Relaxed structures: Cu(001) on Al2O3(01−12) (corundum structure)

The metal film is strained to fit the substrate, and the learned potential PET-MAD placed it. DFT then relaxed the substrate's upper half and the film's two nearest planes, with the rest of the film rigid.

The substrate's slab alone (48 Al and 72 O atoms), relaxed in r2SCAN+rVV10:
120
Lattice="0 10.241 0 -9.5042 -5.1205 0 0 0 27.3869" pbc="T T F"
O -8.739 -3.668 5.5
O -7.894 -1.107 5.5
O -3.142 -1.107 5.5
O -8.739 1.453 5.5
O -3.987 1.453 5.5
O -7.894 4.013 5.5
O -3.142 4.013 5.5
O -3.987 6.573 5.5
Al -9.37 -2.001 5.905
Al -4.618 -2.001 5.905
Al -7.263 0.559 5.905
Al -2.511 0.559 5.905
Al -9.37 3.12 5.905
Al -4.618 3.12 5.905
Al -7.263 5.68 5.905
Al -2.511 5.68 5.905
O -6.199 -3.086 6.42
O -5.682 -0.525 6.42
O -6.199 2.035 6.42
O -1.447 2.035 6.42
O -5.682 4.595 6.42
O -0.93 4.595 6.42
O -1.447 7.155 6.42
O -0.93 9.716 6.42
Al -7.113 -1.644 7.186
Al -4.768 0.916 7.186
Al -0.016 0.916 7.186
Al -7.113 3.477 7.186
Al -2.361 3.477 7.186
Al -4.768 6.037 7.186
Al -0.016 6.037 7.186
Al -2.361 8.597 7.186
O -8.771 -2.384 7.635
O -7.862 0.176 7.635
O -3.11 0.176 7.635
O -8.771 2.737 7.635
O -4.019 2.736 7.635
O -7.862 5.297 7.635
O -3.11 5.297 7.635
O -4.019 7.857 7.635
O -6.391 -1.558 8.912
O -5.49 1.002 8.912
O -0.738 1.002 8.912
O -6.391 3.562 8.912
O -1.639 3.562 8.912
O -5.49 6.123 8.912
O -0.738 6.122 8.912
O -1.639 8.683 8.912
Al -9.502 -2.33 9.304
Al -4.75 -2.33 9.304
Al -7.13 0.23 9.304
Al -2.378 0.23 9.304
Al -9.502 2.791 9.304
Al -4.75 2.791 9.304
Al -7.13 5.351 9.304
Al -2.378 5.351 9.304
O -8.048 -3.448 9.998
O -8.584 -0.888 9.999
O -3.832 -0.888 9.999
O -8.048 1.672 9.998
O -3.296 1.672 9.998
O -8.584 4.233 9.999
O -3.832 4.233 9.999
O -3.296 6.793 9.998
Al -9.502 -4.566 10.691
Al -7.13 -2.006 10.691
Al -9.502 0.554 10.691
Al -4.75 0.554 10.691
Al -7.13 3.115 10.691
Al -2.378 3.115 10.691
Al -4.75 5.675 10.691
Al -2.378 8.235 10.691
O -5.49 -2.778 11.082
O -6.391 -0.217 11.082
O -1.639 -0.217 11.082
O -5.49 2.343 11.082
O -0.738 2.343 11.082
O -6.391 4.903 11.082
O -1.639 4.903 11.082
O -0.738 7.463 11.082
O -8.772 -4.512 12.359
O -7.861 -1.952 12.359
O -8.772 0.609 12.359
O -4.02 0.609 12.359
O -7.861 3.169 12.359
O -3.109 3.169 12.359
O -4.02 5.729 12.359
O -3.109 8.289 12.359
Al -7.113 -0.132 12.808
Al -2.361 -0.132 12.808
Al -4.768 2.429 12.808
Al -0.016 2.429 12.808
Al -7.113 4.989 12.808
Al -2.361 4.989 12.808
Al -4.768 7.549 12.808
Al -0.016 7.549 12.808
O -5.682 -1.25 13.573
O -6.199 1.31 13.573
O -1.447 1.31 13.573
O -5.682 3.87 13.573
O -0.93 3.87 13.573
O -6.199 6.431 13.573
O -1.447 6.431 13.573
O -0.93 8.991 13.573
Al -9.37 -4.895 14.088
Al -7.263 -2.335 14.088
Al -9.37 0.226 14.088
Al -4.618 0.226 14.088
Al -7.263 2.786 14.088
Al -2.511 2.786 14.088
Al -4.618 5.346 14.088
Al -2.511 7.906 14.088
O -8.739 -3.228 14.493
O -7.894 -0.667 14.493
O -3.142 -0.667 14.493
O -8.739 1.893 14.493
O -3.987 1.893 14.493
O -7.894 4.453 14.493
O -3.142 4.453 14.493
O -3.987 7.014 14.493

The strained film alone (60 Cu atoms), relaxed in r2SCAN+rVV10:
60
Lattice="0 10.241 0 -9.5042 -5.1205 0 0 0 27.3869" pbc="T T F"
Cu -7.317 -2.54 16.859
Cu -4.782 -1.857 16.859
Cu -2.248 -1.174 16.859
Cu -7.951 -0.15 16.859
Cu -5.416 0.533 16.859
Cu -2.882 1.215 16.859
Cu -0.347 1.898 16.859
Cu -8.584 2.239 16.859
Cu -6.05 2.922 16.859
Cu -3.515 3.605 16.859
Cu -0.981 4.288 16.859
Cu -9.218 4.629 16.859
Cu -6.683 5.312 16.859
Cu -4.149 5.995 16.859
Cu -1.615 6.677 16.859
Cu -8.267 -4.076 18.561
Cu -8.901 -1.686 18.561
Cu -6.367 -1.004 18.561
Cu -3.832 -0.321 18.561
Cu -1.298 0.362 18.561
Cu -7 1.386 18.561
Cu -4.466 2.069 18.561
Cu -1.931 2.752 18.561
Cu -7.634 3.776 18.561
Cu -5.099 4.458 18.561
Cu -2.565 5.141 18.561
Cu -0.03 5.824 18.561
Cu -5.733 6.848 18.561
Cu -3.199 7.531 18.561
Cu -0.664 8.213 18.561
Cu -7.316 -2.539 20.322
Cu -4.782 -1.856 20.322
Cu -2.247 -1.174 20.322
Cu -7.95 -0.15 20.322
Cu -5.415 0.533 20.322
Cu -2.881 1.216 20.322
Cu -0.346 1.899 20.322
Cu -8.584 2.24 20.322
Cu -6.049 2.923 20.322
Cu -3.515 3.606 20.322
Cu -0.98 4.288 20.322
Cu -9.217 4.63 20.322
Cu -6.683 5.312 20.322
Cu -4.148 5.995 20.322
Cu -1.614 6.678 20.322
Cu -8.267 -4.075 22.103
Cu -8.9 -1.686 22.103
Cu -6.366 -1.003 22.103
Cu -3.831 -0.32 22.103
Cu -1.297 0.362 22.103
Cu -6.999 1.387 22.103
Cu -4.465 2.069 22.103
Cu -1.93 2.752 22.103
Cu -7.633 3.776 22.103
Cu -5.099 4.459 22.103
Cu -2.564 5.142 22.103
Cu -0.03 5.824 22.103
Cu -5.732 6.848 22.103
Cu -3.198 7.531 22.103
Cu -0.663 8.214 22.103
